Relaxed surfaces of KHf2Zr2N5 (R-3m)

Miller indices refer to the conventional cell with roughly a = 3.2 Å, c = 43.0 Å. A slab's termination, or an adsorbate's site, needn't be the most stable one. Unless it was free, the lattice is the bulk crystal's, which may come from another functional.

A (0001) slab (4 Hf, 2 K, 10 N and 4 Zr atoms), relaxed in PBEsol:
20
Lattice="3.2338 0 0 0 5.6011 0 0 0 29.7816" pbc="T T F"
K 0 0.067 7.918
N 0 1.838 9.932
N 1.617 4.693 9.88
Hf 0 3.718 10.793
Hf 1.617 0.942 10.873
N 1.617 2.811 12.266
N 0 5.589 12.292
Zr 0 1.872 13.618
Zr 1.617 4.663 13.604
N 1.617 0.934 14.891
N 0 3.734 14.891
Zr 1.617 2.805 16.177
Zr 0 5.596 16.164
N 0 1.88 17.49
N 1.617 4.657 17.515
Hf 1.617 0.925 18.908
Hf 0 3.751 18.989
N 0 0.029 19.85
N 1.617 2.775 19.902
K 0 1.8 21.863

A (1 0 -1 10) slab (10 Hf, 5 K, 25 N and 10 Zr atoms), relaxed in PBEsol:
50
Lattice="3.2338 0 0 0 17.0117 0 0 0 25.6776" pbc="T T F"
K 1.617 6.254 7.646
N 0 8.647 7.818
Hf 1.617 9.845 8.093
N 0 11.687 8.161
N 0 14.737 8.188
N 0 0.908 8.277
Zr 1.617 13.174 8.298
Zr 1.617 16.321 8.42
Hf 1.617 2.509 8.471
N 0 3.856 8.451
N 1.617 10.04 10.161
K 0 7.754 10.386
Hf 0 11.35 10.432
N 1.617 13.054 10.424
Hf 0 4.252 10.545
Zr 0 14.729 10.527
Zr 0 0.811 10.615
N 1.617 2.504 10.563
N 1.617 16.279 10.567
N 1.617 5.541 10.782
N 0 11.601 12.521
N 0 0.822 12.839
N 0 4.065 12.831
K 1.617 9.328 12.839
Hf 1.617 12.925 12.774
N 0 14.591 12.846
Zr 1.617 16.229 12.786
Zr 1.617 2.427 12.891
Hf 1.617 5.73 12.904
N 0 7.055 13.156
N 1.617 13.114 14.896
Zr 0 0.832 15.063
N 1.617 2.377 15.11
Hf 0 14.403 15.133
N 1.617 16.152 15.114
Zr 0 3.926 15.151
Hf 0 7.305 15.246
N 1.617 5.601 15.254
K 0 10.902 15.292
N 1.617 8.615 15.517
N 0 14.799 17.226
Hf 1.617 16.146 17.207
Zr 1.617 2.335 17.257
N 0 0.736 17.4
Zr 1.617 5.481 17.38
N 0 3.919 17.49
N 0 6.969 17.517
Hf 1.617 8.811 17.584
N 0 10.009 17.86
K 1.617 12.401 18.032

A (10-17) slab (10 Hf, 5 K, 25 N and 10 Zr atoms), relaxed in PBEsol with the first 19 atoms held:
50
Lattice="3.2338 0 0 -1.6169 15.6511 0 0 0 28.3476" pbc="T T F"
Zr 0 5.273 11.949
N 1.617 6.9 12.228
Hf 0 8.56 12.493
N 1.617 9.838 12.933
K 0 12.143 12.901
N 1.617 14.448 12.87
Hf 1.617 0.075 13.31
N 0 1.735 13.574
Zr 1.617 3.362 13.854
N 0 4.902 14.174
Zr 1.617 6.442 14.493
N 0 8.069 14.773
Hf 1.617 9.729 15.038
K 1.617 13.312 15.446
N 0 15.618 15.414
N 0 11.007 15.478
Hf 0 1.244 15.855
N 1.617 2.905 16.119
Zr 0 4.531 16.399
K 0 10.962 6.093
N 1.617 12.493 7.525
Hf 0 13.563 8.196
N 1.617 15.261 8.577
Zr 1.617 1.068 8.945
N 0 2.613 9.062
Zr 1.617 4.13 9.545
N 0 5.72 9.669
K 1.617 10.834 9.919
Hf 1.617 7.251 10.124
N 0 13.279 10.248
N 0 8.564 10.367
Hf 1.617 14.53 10.769
N 1.617 0.572 11.018
Zr 0 2.227 11.369
N 1.617 3.744 11.665
N 1.617 6.06 16.686
Zr 0 7.574 16.967
N 1.617 9.202 17.318
Hf 0 10.966 17.596
N 0 1.264 17.976
N 1.617 12.172 18.062
Hf 1.617 2.558 18.211
K 0 14.663 18.636
N 0 4.092 18.683
Zr 1.617 5.665 18.802
N 0 7.176 19.255
Zr 1.617 8.767 19.395
N 0 10.137 19.744
Hf 1.617 11.949 20.172
N 0 12.966 20.651

A (10-17) slab (20 Hf, 10 K, 50 N and 20 Zr atoms), relaxed in PBEsol:
100
Lattice="6.4676 0 0 -1.6169 15.6511 0 0 0 28.2838" pbc="T T F"
N 1.619 4.05 7.917
Zr 0.068 5.373 8.247
Zr 3.169 5.373 8.244
N 1.618 6.927 8.439
N 4.851 6.949 8.403
K 0.003 12.18 8.524
K 3.233 12.183 8.523
Hf -0.016 8.465 8.875
Hf 3.251 8.464 8.876
N 1.617 9.806 9.065
N 4.852 9.824 9.075
N 1.617 14.46 9.084
N 4.852 14.46 9.083
Hf 0.001 15.605 9.497
Hf 3.235 15.609 9.512
N -0.019 1.761 9.806
N 3.254 1.761 9.807
Zr 1.618 3.215 9.861
Zr 4.852 3.179 10.047
N 0.008 4.839 10.29
N 3.228 4.842 10.289
Zr 1.616 6.429 10.706
Zr 4.852 6.429 10.695
N 0.001 8.109 10.926
N 3.234 8.109 10.927
Hf 1.618 9.812 11.179
Hf 4.851 9.819 11.189
K 1.616 13.264 11.511
K 4.852 13.265 11.512
N 0.001 11.033 11.65
N 3.234 11.034 11.645
N 0.001 15.568 11.575
N 3.235 15.568 11.588
Hf 0.01 1.19 12.009
Hf 3.226 1.188 12.007
N 1.616 2.896 12.248
N 4.852 2.9 12.235
Zr 0.005 4.518 12.506
Zr 3.228 4.517 12.513
N 1.622 6.067 12.943
N 4.846 6.052 12.932
Zr -0.009 7.625 13.171
Zr 3.245 7.631 13.156
N 1.62 9.243 13.467
N 4.847 9.244 13.466
Hf 0.002 10.902 13.752
Hf 3.232 10.908 13.752
N -0.002 1.142 14.108
N 3.236 1.14 14.107
K 0 14.476 14.142
K 3.234 14.487 14.142
N 1.615 12.172 14.177
N 4.853 12.171 14.176
Hf 1.619 2.405 14.532
Hf 4.849 2.411 14.532
N 0.003 4.069 14.817
N 3.23 4.069 14.817
Zr 1.606 5.681 15.128
Zr 4.859 5.688 15.113
N 3.228 7.245 15.341
N 0.005 7.261 15.352
Zr 1.623 8.795 15.77
Zr 4.846 8.795 15.778
N -0.002 10.413 16.049
N 3.235 10.416 16.036
Hf 1.625 12.124 16.277
Hf 4.841 12.123 16.275
N 1.617 2.278 16.638
N 4.85 2.279 16.634
N -0.001 13.396 16.696
N 3.233 13.395 16.709
K -0.002 0.048 16.772
K 3.234 0.049 16.773
Hf 0 3.493 17.095
Hf 3.233 3.501 17.105
N 1.617 5.204 17.357
N 4.849 5.204 17.358
Zr -0.001 6.883 17.589
Zr 3.234 6.884 17.577
N 1.623 8.471 17.995
N 4.843 8.473 17.993
Zr -0.001 10.134 18.237
Zr 3.233 10.098 18.423
N 1.597 11.551 18.477
N 4.87 11.551 18.478
Hf -0.001 13.355 18.772
Hf 3.233 13.358 18.787
N -0.001 3.489 19.209
N 3.234 3.506 19.219
N 1.616 14.504 19.2
N 4.849 14.504 19.201
Hf 1.599 4.849 19.408
Hf 4.867 4.847 19.409
K 1.617 1.13 19.76
K 4.848 1.132 19.76
N 3.233 6.386 19.844
N 0 6.363 19.881
Zr 1.682 7.939 20.04
Zr 4.783 7.94 20.037
N 3.232 9.263 20.367

A (10-14) slab (8 Hf, 4 K, 20 N and 8 Zr atoms), relaxed in PBEsol:
40
Lattice="3.2338 0 0 0 14.7037 0 0 0 28.3685" pbc="T T F"
N 0 0.514 7.761
Hf 1.617 1.469 8.387
N 0 3.132 9.164
K 0 13.34 9.401
Zr 1.617 4.438 9.774
N 0 5.988 10.146
N 1.617 0.816 10.414
Zr 1.617 7.377 10.844
Hf 0 1.944 11.101
N 0 8.915 11.264
N 1.617 3.582 11.727
Hf 1.617 10.389 11.982
Zr 0 5.15 12.334
N 0 11.666 12.376
K 1.617 13.914 12.696
N 1.617 6.671 12.811
N 0 1.509 13.203
Zr 0 8.101 13.476
Hf 1.617 2.68 13.809
N 1.617 9.71 13.917
N 0 4.283 14.451
Hf 0 11.312 14.56
Zr 1.617 5.891 14.892
N 1.617 12.484 15.166
N 0 7.322 15.558
K 0 0.078 15.672
N 1.617 2.326 15.993
Zr 1.617 8.843 16.035
Hf 0 3.604 16.386
N 0 10.411 16.641
N 1.617 5.077 17.104
Hf 1.617 12.048 17.267
Zr 0 6.615 17.525
N 0 13.177 17.955
N 1.617 8.004 18.222
Zr 0 9.555 18.594
K 1.617 0.652 18.968
N 1.617 10.861 19.205
Hf 0 12.523 19.981
N 1.617 13.479 20.608
